Relaxed point defects in RuAsTe (P21/c)

Each is one defect in a periodic cell, named by the atoms that it adds and removes. Nearby atoms may have rearranged, and its site needn't be the most stable one. Unless it was free, the lattice is the bulk crystal's, which may come from another functional.

One Ru vacancy (As24Ru23Te24, charge +4), relaxed in r2SCAN+rVV10:
71
Lattice="1.2732 0 11.7728 8.9206 -6.3089 -5.9021 8.9206 6.3089 -5.9021" pbc="T T T"
Te 14.739 0.776 -9.633
Ru 14.459 -0.057 -7.126
As 16.638 0.942 -6.908
Te 13.441 2.368 -6.698
Te 10.835 -2.316 -5.144
Te 10.81 3.941 -5.053
As 7.561 -0.915 -4.909
As 13.948 -0.905 -4.917
Ru 9.778 0.044 -4.696
Ru 16.174 0.044 -4.712
Ru 6.838 -3.115 -4.162
Ru 13.157 -3.11 -4.176
Ru 6.839 3.225 -4.159
Ru 13.18 3.205 -4.176
As 9.055 2.23 -3.954
As 9.092 -3.889 -3.907
Te 5.791 0.784 -3.763
Te 12.191 0.781 -3.74
Te 9.507 -0.775 -2.163
Te 15.85 -0.795 -2.191
Te 9.478 5.454 -2.052
As 12.643 -2.248 -1.965
As 12.647 4.049 -1.963
As 6.275 -2.25 -1.947
As 6.281 4.058 -1.949
Ru 8.499 3.082 -1.765
Ru 8.503 -3.195 -1.73
Ru 11.899 -0.059 -1.222
Ru 18.236 -0.058 -1.242
Ru 5.51 -0.043 -1.213
As 7.742 0.893 -0.988
As 14.11 0.913 -1.016
Te 10.894 -3.932 -0.803
Te 4.519 2.371 -0.808
Te 10.9 2.35 -0.796
Te 14.599 -2.364 0.761
Te 8.234 -2.348 0.801
Te 8.233 3.91 0.793
As 17.645 -0.965 0.869
As 5.022 -0.929 0.99
As 11.383 -0.898 0.984
Ru 7.218 0.051 1.206
Ru 13.603 0.059 1.191
Ru 10.631 -3.083 1.719
Ru 10.635 3.209 1.724
As 6.48 -4.067 1.934
As 12.838 -4.06 1.903
As 6.457 2.228 1.942
As 12.845 2.243 1.945
Te 9.634 -5.508 2.105
Te 3.197 0.832 2.102
Te 9.622 0.791 2.152
Te 6.943 -0.786 3.729
Te 13.33 -0.774 3.7
As 10.088 -2.24 3.927
As 10.099 4.053 3.939
Ru 5.945 -3.216 4.145
Ru 12.293 -3.24 4.138
Ru 5.942 3.102 4.131
Ru 12.317 3.111 4.161
Ru 2.908 -0.065 4.631
As 11.472 -5.363 4.701
Ru 9.345 -0.054 4.669
As 5.162 0.906 4.852
As 11.56 0.915 4.868
Te 8.338 -3.94 5.08
Te 8.34 2.358 5.079
Te 5.683 -2.362 6.674
As 2.479 -0.931 6.891
Ru 4.674 0.057 7.069
Te 4.403 -0.788 9.641

One Ru vacancy (As24Ru23Te24, charge +1, atomic moments summing to 0.8 μB), loosely relaxed in r2SCAN+rVV10:
71
Lattice="1.2732 0 11.7728 8.9206 -6.3089 -5.9021 8.9206 6.3089 -5.9021" pbc="T T T"
As 16.462 -0.931 -10.814
Te 14.741 0.78 -9.623
Ru 14.44 -0.05 -7.112
As 16.653 0.909 -6.907
Te 13.439 2.371 -6.689
Te 10.8 -2.349 -5.111
Te 10.819 3.975 -5.089
As 7.567 -0.914 -4.901
As 13.93 -0.9 -4.904
Ru 9.782 0.057 -4.691
Ru 16.142 0.054 -4.697
Ru 6.837 -3.11 -4.153
Ru 13.186 -3.102 -4.165
Ru 6.831 3.223 -4.156
Ru 13.184 3.205 -4.172
As 9.056 2.256 -3.958
As 9.074 -4.022 -3.902
Te 5.794 0.78 -3.751
Te 12.179 0.791 -3.742
Te 9.498 -0.783 -2.169
Te 15.865 -0.788 -2.176
Te 9.41 5.51 -2.247
As 12.651 -2.245 -1.957
As 12.642 4.063 -1.979
As 6.278 -2.247 -1.949
As 6.267 4.064 -1.946
Ru 8.479 3.106 -1.76
Ru 8.489 -3.198 -1.739
Ru 5.525 -0.052 -1.223
Ru 11.89 -0.05 -1.221
Ru 18.258 -0.062 -1.231
As 7.746 0.901 -1.003
As 14.107 0.91 -1.02
Te 10.882 -3.937 -0.808
Te 4.527 2.359 -0.79
Te 10.886 2.377 -0.811
Te 8.232 -2.354 0.788
Te 14.606 -2.372 0.773
Te 8.227 3.945 0.773
As 5.016 -0.894 1.001
As 11.382 -0.903 0.987
Ru 7.236 0.057 1.2
Ru 13.603 0.051 1.191
Ru 10.627 -3.096 1.724
Ru 10.628 3.214 1.717
As 6.473 -4.063 1.942
As 12.835 -4.07 1.909
As 6.479 2.247 1.94
As 12.839 2.24 1.929
Te 9.62 -5.52 2.127
Te 3.261 0.81 2.105
Te 9.628 0.791 2.147
Te 6.947 -0.788 3.722
Te 13.32 -0.785 3.709
As 10.092 -2.25 3.933
As 10.106 4.054 3.937
Ru 12.296 -3.25 4.147
Ru 12.321 3.101 4.142
Ru 5.944 -3.21 4.15
Ru 5.946 3.098 4.15
Ru 2.921 -0.055 4.615
Ru 9.349 -0.056 4.667
As 5.161 0.901 4.847
As 11.564 0.913 4.875
Te 8.34 -3.948 5.099
Te 8.345 2.363 5.092
Te 5.684 -2.374 6.67
As 2.448 -0.912 6.848
Ru 4.665 0.047 7.065
Te 4.399 -0.791 9.62
As 2.564 0.917 10.655

One Ru vacancy (As24Ru23Te24, charge -1, atomic moments summing to 0.8 μB), relaxed in r2SCAN+rVV10:
71
Lattice="1.2732 0 11.7728 8.9206 -6.3089 -5.9021 8.9206 6.3089 -5.9021" pbc="T T T"
As 16.517 -0.92 -10.797
Te 14.746 0.776 -9.632
Ru 14.442 -0.052 -7.115
As 16.66 0.904 -6.911
Te 13.437 2.369 -6.69
Te 10.777 -2.368 -5.091
Te 10.81 3.978 -5.111
As 7.564 -0.905 -4.891
As 13.935 -0.901 -4.907
Ru 9.778 0.065 -4.692
Ru 16.144 0.06 -4.698
Ru 13.212 -3.091 -4.164
Ru 6.822 3.221 -4.159
Ru 13.186 3.2 -4.174
Ru 6.814 -3.087 -4.143
As 9.056 2.268 -3.969
As 9.031 -4.067 -3.925
Te 5.786 0.786 -3.748
Te 12.175 0.791 -3.75
Te 9.41 5.514 -2.259
Te 9.496 -0.784 -2.175
Te 15.87 -0.792 -2.175
As 12.657 -2.25 -1.964
As 12.641 4.065 -1.987
As 6.271 -2.234 -1.943
As 6.271 4.062 -1.949
Ru 8.483 3.102 -1.751
Ru 8.478 -3.19 -1.745
Ru 11.895 -0.056 -1.228
Ru 18.257 -0.062 -1.236
Ru 5.52 -0.047 -1.217
As 7.739 0.903 -1.008
As 14.11 0.905 -1.019
Te 10.878 -3.943 -0.816
Te 4.518 2.37 -0.786
Te 10.886 2.372 -0.811
Te 8.232 -2.363 0.786
Te 14.609 -2.371 0.769
Te 8.232 3.948 0.77
As 5.009 -0.877 1.017
As 11.383 -0.907 0.981
Ru 7.247 0.054 1.196
Ru 13.599 0.052 1.191
Ru 10.628 -3.1 1.72
Ru 10.627 3.211 1.715
As 6.474 -4.062 1.941
As 12.835 -4.071 1.921
As 6.485 2.246 1.937
As 12.842 2.242 1.922
Te 9.624 -5.523 2.144
Te 3.241 0.809 2.079
Te 9.632 0.788 2.149
Te 6.948 -0.792 3.719
Te 13.322 -0.791 3.71
As 10.1 -2.254 3.934
As 10.112 4.059 3.934
Ru 12.303 -3.232 4.14
Ru 12.32 3.086 4.133
Ru 5.941 -3.213 4.15
Ru 5.951 3.096 4.15
Ru 2.938 -0.053 4.628
Ru 9.346 -0.058 4.668
As 5.158 0.898 4.841
As 11.565 0.906 4.876
Te 8.344 -3.947 5.107
Te 8.346 2.367 5.092
Te 5.674 -2.368 6.664
As 2.441 -0.908 6.842
Ru 4.66 0.048 7.067
Te 4.382 -0.781 9.62
As 2.598 0.904 10.752

One As vacancy (As23Ru24Te24, charge +1), relaxed in r2SCAN+rVV10:
71
Lattice="1.2732 0 11.7728 8.9206 -6.3089 -5.9021 8.9206 6.3089 -5.9021" pbc="T T T"
As 16.491 -0.938 -10.812
Te 14.748 0.771 -9.628
Ru 14.518 -0.069 -7.133
Te 13.499 2.368 -6.689
Te 10.79 -2.36 -5.134
Te 10.774 3.96 -5.093
As 7.554 -0.902 -4.919
As 13.938 -0.933 -4.912
Ru 9.778 0.046 -4.694
Ru 16.163 0.038 -4.698
Ru 6.811 -3.093 -4.164
Ru 13.178 -3.094 -4.179
Ru 6.808 3.195 -4.18
Ru 13.176 3.212 -4.177
As 9.031 -4.033 -3.985
As 9.028 2.246 -3.948
Te 12.172 0.785 -3.755
Te 5.791 0.783 -3.746
Te 9.495 -0.799 -2.17
Te 15.872 -0.796 -2.196
As 12.649 -2.259 -1.96
As 6.287 -2.217 -1.965
As 6.287 4.038 -1.968
As 12.635 4.082 -1.977
Te 9.262 5.745 -2.033
Ru 8.518 -3.135 -1.808
Ru 8.486 3.083 -1.749
Ru 18.252 -0.067 -1.257
Ru 11.899 -0.064 -1.227
Ru 5.519 -0.047 -1.222
As 7.74 0.906 -1.014
As 14.103 0.919 -1.026
Te 10.865 -3.937 -0.82
Te 4.523 2.361 -0.796
Te 10.885 2.375 -0.822
Te 8.226 -2.388 0.745
Te 14.61 -2.378 0.752
Te 8.242 3.918 0.774
As 5.003 -0.905 0.988
As 11.402 -0.917 0.984
Ru 7.224 0.046 1.192
Ru 0.836 0.071 1.215
Ru 13.621 0.05 1.195
Ru 10.627 -3.1 1.716
Ru 10.638 3.196 1.717
As 6.456 -4.082 1.913
As 12.838 -4.066 1.92
As 6.474 2.233 1.923
As 12.851 2.241 1.931
Te 9.616 -5.533 2.116
Te 9.625 0.777 2.134
Te 3.226 0.785 2.156
Te 6.955 -0.791 3.712
Te 13.37 -0.778 3.726
As 10.115 -2.254 3.921
As 10.116 4.048 3.929
Ru 5.943 -3.208 4.134
Ru 12.336 -3.208 4.128
Ru 5.949 3.096 4.126
Ru 12.338 3.098 4.145
Ru 9.363 -0.063 4.653
Ru 2.954 -0.045 4.669
As 5.181 0.901 4.87
As 11.577 0.92 4.885
Te 8.335 -3.949 5.077
Te 8.347 2.351 5.075
Te 5.681 -2.374 6.663
As 2.463 -0.935 6.868
Ru 4.667 0.052 7.082
Te 4.396 -0.785 9.608
As 2.637 0.903 10.776

One As vacancy (As23Ru24Te24, charge +3), loosely relaxed in r2SCAN+rVV10:
71
Lattice="1.2732 0 11.7728 8.9206 -6.3089 -5.9021 8.9206 6.3089 -5.9021" pbc="T T T"
As 16.468 -0.934 -10.821
Te 14.756 0.78 -9.613
Ru 14.475 -0.069 -7.115
Te 13.493 2.372 -6.687
Te 10.79 -2.352 -5.134
Te 10.785 3.935 -5.134
As 7.545 -0.894 -4.922
As 13.91 -0.923 -4.9
Ru 16.144 0.047 -4.668
Ru 9.769 0.054 -4.691
Ru 6.812 -3.083 -4.16
Ru 13.178 -3.089 -4.17
Ru 6.809 3.207 -4.169
Ru 13.167 3.212 -4.173
As 9.029 -4.007 -3.984
As 9.013 2.242 -3.977
Te 5.783 0.791 -3.742
Te 12.163 0.786 -3.745
Te 9.498 -0.786 -2.17
Te 15.861 -0.801 -2.179
Te 9.602 5.453 -2.244
As 12.641 -2.262 -1.954
As 6.278 -2.197 -1.967
As 12.662 4.046 -1.956
As 6.26 4.057 -1.97
Ru 8.501 -3.103 -1.809
Ru 8.513 3.149 -1.762
Ru 18.243 -0.065 -1.255
Ru 11.895 -0.066 -1.217
Ru 5.515 -0.032 -1.219
As 7.745 0.915 -1.011
As 14.104 0.916 -1.017
Te 10.842 -3.934 -0.821
Te 4.524 2.369 -0.791
Te 10.899 2.352 -0.794
Te 8.222 -2.377 0.744
Te 14.602 -2.381 0.757
Te 8.245 3.95 0.793
As 5.004 -0.905 0.985
As 11.399 -0.921 0.991
Ru 13.623 0.049 1.207
Ru 0.825 0.068 1.236
Ru 7.22 0.062 1.193
Ru 10.621 -3.102 1.718
Ru 10.632 3.201 1.72
As 6.445 -4.081 1.922
As 12.832 -4.065 1.924
As 6.473 2.243 1.922
As 12.852 2.242 1.93
Te 9.611 -5.525 2.113
Te 3.237 0.806 2.147
Te 9.622 0.777 2.137
Te 6.953 -0.792 3.71
Te 13.35 -0.777 3.723
As 10.111 -2.252 3.923
As 10.102 4.048 3.931
Ru 5.95 -3.207 4.137
Ru 12.33 -3.208 4.131
Ru 5.941 3.097 4.127
Ru 12.33 3.102 4.137
Ru 2.934 -0.066 4.668
Ru 9.357 -0.061 4.651
As 5.186 0.895 4.874
As 11.571 0.923 4.88
Te 8.336 -3.942 5.085
Te 8.338 2.351 5.075
Te 5.682 -2.373 6.671
As 2.467 -0.941 6.89
Ru 4.661 0.052 7.082
Te 4.399 -0.779 9.611
As 2.63 0.902 10.756

One As vacancy (As23Ru24Te24, charge -1), relaxed in r2SCAN+rVV10:
71
Lattice="1.2732 0 11.7728 8.9206 -6.3089 -5.9021 8.9206 6.3089 -5.9021" pbc="T T T"
As 16.494 -0.909 -10.803
Te 14.774 0.784 -9.609
Ru 14.301 -0.117 -7.179
Te 13.469 2.327 -6.694
Te 10.805 -2.354 -5.139
Te 10.781 3.954 -5.091
As 13.983 -0.908 -4.951
As 7.56 -0.899 -4.916
Ru 9.776 0.056 -4.698
Ru 16.196 0.01 -4.546
Ru 6.818 -3.094 -4.18
Ru 13.182 -3.109 -4.18
Ru 6.804 3.204 -4.173
Ru 13.183 3.203 -4.178
As 9.04 -4.039 -3.999
As 9.024 2.257 -3.941
Te 12.188 0.767 -3.763
Te 5.805 0.79 -3.742
Te 9.492 -0.798 -2.176
Te 15.876 -0.8 -2.159
As 6.29 -2.242 -1.975
As 12.656 -2.248 -1.978
As 6.249 4.062 -1.975
As 12.639 4.08 -1.982
Te 9.298 5.764 -2.024
Ru 8.528 -3.147 -1.815
Ru 8.468 3.105 -1.738
Ru 18.267 -0.065 -1.256
Ru 5.523 -0.063 -1.222
Ru 11.89 -0.056 -1.235
As 7.734 0.912 -1.01
As 14.106 0.912 -1.023
Te 10.883 -3.935 -0.824
Te 4.513 2.351 -0.796
Te 10.878 2.386 -0.825
Te 8.231 -2.399 0.746
Te 14.61 -2.362 0.758
Te 8.237 3.937 0.798
As 5.007 -0.915 0.987
As 11.395 -0.906 0.974
Ru 7.226 0.042 1.192
Ru 0.857 0.064 1.202
Ru 13.607 0.063 1.184
Ru 10.643 -3.094 1.706
Ru 10.637 3.202 1.717
As 6.461 -4.112 1.939
As 12.848 -4.066 1.916
As 6.47 2.236 1.927
As 12.852 2.246 1.931
Te 9.654 -5.517 2.1
Te 9.623 0.787 2.131
Te 3.233 0.779 2.157
Te 6.955 -0.797 3.71
Te 13.306 -0.793 3.688
As 10.106 -2.252 3.916
As 10.117 4.057 3.925
Ru 5.941 -3.209 4.138
Ru 12.317 -3.216 4.123
Ru 5.949 3.094 4.141
Ru 12.331 3.1 4.144
Ru 2.978 -0.051 4.668
Ru 9.349 -0.055 4.654
As 5.19 0.901 4.869
As 11.566 0.911 4.871
Te 8.34 -3.951 5.071
Te 8.347 2.363 5.082
Te 5.689 -2.373 6.66
As 2.475 -0.913 6.877
Ru 4.689 0.05 7.081
Te 4.405 -0.795 9.603
As 2.647 0.898 10.77

One As vacancy (As23Ru24Te24, charge +2, atomic moments summing to 0.9 μB), relaxed in r2SCAN+rVV10:
71
Lattice="1.2732 0 11.7728 8.9206 -6.3089 -5.9021 8.9206 6.3089 -5.9021" pbc="T T T"
As 16.482 -0.937 -10.819
Te 14.751 0.772 -9.619
Ru 14.499 -0.072 -7.121
Te 13.498 2.368 -6.686
Te 10.787 -2.362 -5.132
Te 10.782 3.952 -5.111
As 7.554 -0.902 -4.92
As 13.921 -0.929 -4.906
Ru 9.777 0.049 -4.694
Ru 16.148 0.045 -4.686
Ru 6.81 -3.092 -4.16
Ru 13.18 -3.094 -4.173
Ru 6.809 3.2 -4.169
Ru 13.179 3.217 -4.175
As 9.029 -4.029 -3.983
As 9.027 2.249 -3.965
Te 12.168 0.792 -3.751
Te 5.789 0.784 -3.75
Te 9.5 -0.792 -2.173
Te 15.865 -0.8 -2.189
Te 9.419 5.616 -2.124
As 12.643 -2.261 -1.957
As 6.282 -2.209 -1.966
As 6.265 4.041 -1.964
As 12.646 4.073 -1.97
Ru 8.511 -3.114 -1.809
Ru 8.486 3.104 -1.764
Ru 18.243 -0.065 -1.259
Ru 11.898 -0.063 -1.223
Ru 5.518 -0.039 -1.225
As 7.747 0.9 -1.011
As 14.104 0.918 -1.02
Te 10.854 -3.933 -0.818
Te 4.52 2.36 -0.79
Te 10.889 2.369 -0.814
Te 8.224 -2.383 0.744
Te 14.607 -2.376 0.755
Te 8.242 3.934 0.774
As 5.001 -0.898 0.983
As 11.4 -0.919 0.986
Ru 0.835 0.063 1.216
Ru 7.224 0.054 1.192
Ru 13.62 0.051 1.203
Ru 10.624 -3.101 1.719
Ru 10.634 3.198 1.717
As 6.452 -4.08 1.92
As 12.836 -4.065 1.922
As 6.477 2.239 1.924
As 12.852 2.245 1.929
Te 9.611 -5.529 2.112
Te 9.625 0.777 2.136
Te 3.229 0.79 2.156
Te 6.955 -0.795 3.71
Te 13.36 -0.777 3.728
As 10.114 -2.251 3.924
As 10.111 4.05 3.929
Ru 5.944 -3.207 4.137
Ru 12.333 -3.211 4.129
Ru 5.943 3.095 4.127
Ru 12.333 3.099 4.141
Ru 2.952 -0.051 4.674
Ru 9.359 -0.06 4.652
As 5.188 0.896 4.874
As 11.576 0.923 4.883
Te 8.335 -3.943 5.081
Te 8.344 2.354 5.075
Te 5.682 -2.37 6.665
As 2.466 -0.938 6.879
Ru 4.665 0.053 7.087
Te 4.397 -0.784 9.61
As 2.632 0.901 10.763

One Te vacancy (As24Ru24Te23, charge +2), loosely relaxed in r2SCAN+rVV10:
71
Lattice="1.2732 0 11.7728 8.9206 -6.3089 -5.9021 8.9206 6.3089 -5.9021" pbc="T T T"
As 16.461 -0.91 -10.821
Te 14.696 0.787 -9.648
Ru 14.458 -0.043 -7.131
As 16.67 0.903 -6.904
Te 13.446 2.375 -6.704
Te 10.78 3.946 -5.12
As 7.523 -0.883 -4.909
As 13.923 -0.927 -4.943
Ru 9.707 0.131 -4.715
Ru 16.136 0.057 -4.707
Ru 6.81 -3.095 -4.176
Ru 13.214 -3.12 -4.206
Ru 6.797 3.207 -4.172
Ru 13.165 3.2 -4.175
As 8.865 -4.204 -3.866
As 9.014 2.244 -3.949
Te 12.141 0.765 -3.774
Te 5.778 0.792 -3.737
Te 9.518 -0.789 -2.211
Te 15.868 -0.78 -2.179
Te 9.509 5.511 -2.16
As 6.291 -2.236 -1.958
As 12.668 -2.246 -1.96
As 6.288 4.075 -1.962
As 12.647 4.056 -1.965
Ru 8.522 -3.21 -1.772
Ru 8.492 3.092 -1.744
Ru 5.523 -0.059 -1.219
Ru 11.899 -0.067 -1.233
Ru 18.267 -0.05 -1.238
As 7.747 0.89 -1.013
As 14.106 0.91 -1.018
Te 10.899 -3.942 -0.805
Te 4.514 2.37 -0.8
Te 10.888 2.355 -0.803
Te 8.222 -2.364 0.773
Te 14.598 -2.349 0.776
Te 8.229 3.947 0.773
As 4.996 -0.913 0.992
As 11.369 -0.898 0.981
Ru 0.846 0.112 1.213
Ru 7.218 0.053 1.195
Ru 13.587 0.065 1.199
Ru 10.613 -3.082 1.73
Ru 10.617 3.216 1.717
As 6.453 -4.071 1.934
As 12.818 -4.059 1.928
As 6.462 2.245 1.94
As 12.828 2.25 1.925
Te 9.609 -5.512 2.137
Te 9.615 0.794 2.144
Te 3.26 0.798 2.158
Te 6.953 -0.789 3.72
Te 13.322 -0.79 3.76
As 10.132 -2.248 3.943
As 10.1 4.07 3.924
Ru 5.943 -3.21 4.137
Ru 12.368 -3.242 4.108
Ru 5.938 3.104 4.14
Ru 12.317 3.111 4.129
Ru 2.976 -0.057 4.672
Ru 9.352 -0.051 4.674
As 5.191 0.907 4.885
As 11.55 0.938 4.865
Te 8.348 -3.933 5.081
Te 8.334 2.378 5.082
Te 5.668 -2.361 6.654
As 2.45 -0.905 6.881
Ru 4.665 0.059 7.096
Te 4.405 -0.799 9.614
As 2.643 0.903 10.729

One Te vacancy (As24Ru24Te23, charge -2, atomic moments summing to 1.7 μB), loosely relaxed in r2SCAN+rVV10:
71
Lattice="1.2732 0 11.7728 8.9206 -6.3089 -5.9021 8.9206 6.3089 -5.9021" pbc="T T T"
As 16.472 -0.9 -10.8
Te 14.721 0.796 -9.637
Ru 14.448 -0.051 -7.127
As 16.658 0.912 -6.915
Te 13.433 2.37 -6.7
Te 10.768 3.945 -5.119
As 7.535 -0.9 -4.901
As 13.902 -0.942 -4.946
Ru 9.72 0.105 -4.705
Ru 16.129 0.052 -4.706
Ru 6.804 -3.099 -4.158
Ru 13.226 -3.132 -4.21
Ru 6.799 3.205 -4.167
Ru 13.157 3.209 -4.177
As 9.136 -3.893 -4.035
As 9.014 2.228 -3.956
Te 12.149 0.769 -3.767
Te 5.778 0.79 -3.736
Te 9.506 -0.814 -2.212
Te 15.858 -0.795 -2.186
Te 9.488 5.526 -2.18
As 12.62 -2.259 -2.04
As 6.279 -2.248 -1.955
As 6.27 4.053 -1.955
As 12.648 4.066 -1.97
Ru 8.481 -3.219 -1.755
Ru 8.491 3.084 -1.746
Ru 5.518 -0.054 -1.219
Ru 11.887 -0.056 -1.233
Ru 18.258 -0.05 -1.244
As 7.746 0.883 -1.013
As 14.103 0.898 -1.013
Te 10.886 -3.932 -0.807
Te 4.486 2.377 -0.78
Te 10.888 2.362 -0.804
Te 8.224 -2.37 0.776
Te 14.59 -2.371 0.762
Te 8.229 3.938 0.772
As 4.989 -0.895 1
As 11.38 -0.919 0.981
Ru 7.222 0.046 1.2
Ru 0.829 0.056 1.214
Ru 13.592 0.053 1.201
Ru 10.61 -3.096 1.717
Ru 10.625 3.214 1.716
As 6.456 -4.066 1.932
As 12.828 -4.065 1.941
As 6.454 2.243 1.934
As 12.837 2.242 1.926
Te 9.607 -5.51 2.145
Te 3.223 0.818 2.141
Te 9.617 0.782 2.146
Te 6.957 -0.798 3.722
Te 13.315 -0.816 3.767
As 10.1 4.073 3.922
As 10.182 -2.268 4.032
Ru 12.37 -3.253 4.102
Ru 5.938 -3.219 4.143
Ru 12.313 3.102 4.128
Ru 5.955 3.093 4.159
Ru 2.967 -0.052 4.667
Ru 9.34 -0.041 4.674
As 5.183 0.909 4.88
As 11.547 0.925 4.863
Te 8.346 -3.937 5.099
Te 8.335 2.373 5.081
Te 5.674 -2.371 6.663
As 2.448 -0.902 6.877
Ru 4.664 0.051 7.085
Te 4.385 -0.78 9.618
As 2.631 0.943 10.801

One Te vacancy (As24Ru24Te23, charge -4, atomic moments summing to 1.8 μB), relaxed in r2SCAN+rVV10:
71
Lattice="1.2732 0 11.7728 8.9206 -6.3089 -5.9021 8.9206 6.3089 -5.9021" pbc="T T T"
As 16.481 -0.89 -10.793
Te 14.721 0.798 -9.631
Ru 14.441 -0.053 -7.12
As 16.648 0.915 -6.91
Te 13.422 2.364 -6.69
Te 10.775 3.972 -5.117
As 7.568 -0.918 -4.893
As 13.901 -0.943 -4.934
Ru 9.712 0.119 -4.692
Ru 16.136 0.052 -4.699
Ru 13.248 -3.139 -4.219
Ru 6.791 3.228 -4.154
Ru 13.165 3.207 -4.174
As 9.181 -3.799 -4.068
Ru 6.783 -3.104 -4.141
As 9.004 2.245 -3.955
Te 12.138 0.758 -3.776
Te 5.782 0.792 -3.745
Te 9.506 -0.831 -2.228
Te 15.862 -0.801 -2.184
Te 9.479 5.542 -2.19
As 12.61 -2.265 -2.059
As 12.646 4.062 -1.971
As 6.265 -2.251 -1.949
As 6.267 4.061 -1.947
Ru 8.452 -3.225 -1.74
Ru 8.484 3.102 -1.745
Ru 5.512 -0.05 -1.218
Ru 11.886 -0.062 -1.235
Ru 18.259 -0.049 -1.245
As 7.748 0.885 -1.021
As 14.103 0.891 -1.013
Te 10.877 -3.933 -0.817
Te 4.487 2.383 -0.779
Te 10.882 2.357 -0.811
Te 8.227 -2.369 0.775
Te 14.588 -2.374 0.754
Te 8.233 3.937 0.778
As 4.986 -0.894 1
As 11.382 -0.924 0.978
Ru 7.223 0.044 1.199
Ru 13.592 0.047 1.199
Ru 0.828 0.063 1.207
Ru 10.613 -3.104 1.709
Ru 10.627 3.212 1.713
As 6.46 -4.064 1.935
As 12.836 -4.073 1.931
As 6.458 2.24 1.934
As 12.835 2.237 1.927
Te 9.612 -5.509 2.146
Te 3.213 0.835 2.135
Te 9.617 0.777 2.146
Te 6.955 -0.806 3.722
Te 13.312 -0.82 3.768
As 10.097 4.063 3.927
As 10.204 -2.277 4.041
Ru 12.39 -3.261 4.08
Ru 5.937 -3.226 4.148
Ru 12.31 3.089 4.129
Ru 5.954 3.091 4.163
Ru 2.962 -0.053 4.662
Ru 9.341 -0.064 4.66
As 5.181 0.906 4.873
As 11.544 0.914 4.887
Te 8.351 -3.937 5.109
Te 8.332 2.36 5.093
Te 5.673 -2.375 6.666
As 2.449 -0.904 6.873
Ru 4.663 0.045 7.075
Te 4.379 -0.783 9.615
As 2.632 0.96 10.816

One Te vacancy (As24Ru24Te23, charge +1, atomic moments summing to 0.7 μB), loosely relaxed in r2SCAN+rVV10:
71
Lattice="1.2732 0 11.7728 8.9206 -6.3089 -5.9021 8.9206 6.3089 -5.9021" pbc="T T T"
As 16.456 -0.91 -10.822
Te 14.697 0.786 -9.645
Ru 14.459 -0.046 -7.131
As 16.672 0.897 -6.899
Te 13.446 2.375 -6.702
Te 10.778 3.94 -5.121
As 7.524 -0.88 -4.914
As 13.917 -0.931 -4.944
Ru 9.711 0.125 -4.713
Ru 16.134 0.056 -4.702
Ru 6.815 -3.094 -4.176
Ru 13.199 -3.122 -4.223
Ru 6.796 3.209 -4.177
Ru 13.166 3.208 -4.178
As 9.008 2.237 -3.955
As 8.875 -4.202 -3.866
Te 12.145 0.769 -3.771
Te 5.779 0.795 -3.739
Te 9.519 -0.797 -2.214
Te 15.863 -0.784 -2.183
Te 9.505 5.504 -2.158
As 6.293 -2.237 -1.959
As 12.635 -2.245 -2.003
As 6.282 4.064 -1.963
As 12.65 4.064 -1.967
Ru 8.52 -3.216 -1.767
Ru 8.493 3.088 -1.748
Ru 5.529 -0.058 -1.223
Ru 11.892 -0.057 -1.231
Ru 18.267 -0.048 -1.238
As 7.753 0.888 -1.011
As 14.104 0.908 -1.02
Te 10.905 -3.932 -0.789
Te 4.52 2.369 -0.799
Te 10.891 2.365 -0.805
Te 8.231 -2.362 0.78
Te 14.588 -2.362 0.761
Te 8.228 3.944 0.771
As 4.998 -0.906 0.99
As 11.377 -0.906 0.987
Ru 0.837 0.096 1.22
Ru 7.22 0.051 1.196
Ru 13.591 0.06 1.197
Ru 10.623 -3.088 1.746
Ru 10.621 3.216 1.715
As 6.457 -4.067 1.934
As 12.835 -4.06 1.948
As 6.45 2.249 1.923
As 12.83 2.245 1.925
Te 9.612 -5.514 2.143
Te 9.616 0.79 2.14
Te 3.248 0.804 2.151
Te 6.955 -0.788 3.72
Te 13.321 -0.794 3.762
As 10.1 4.071 3.921
As 10.16 -2.247 3.992
Ru 5.943 -3.21 4.139
Ru 12.379 -3.237 4.13
Ru 5.93 3.104 4.129
Ru 12.318 3.112 4.128
Ru 2.969 -0.052 4.672
Ru 9.345 -0.037 4.669
As 5.185 0.911 4.876
As 11.547 0.939 4.862
Te 8.348 -3.93 5.079
Te 8.326 2.38 5.072
Te 5.669 -2.367 6.659
As 2.453 -0.904 6.883
Ru 4.67 0.057 7.088
Te 4.401 -0.787 9.614
As 2.641 0.92 10.753
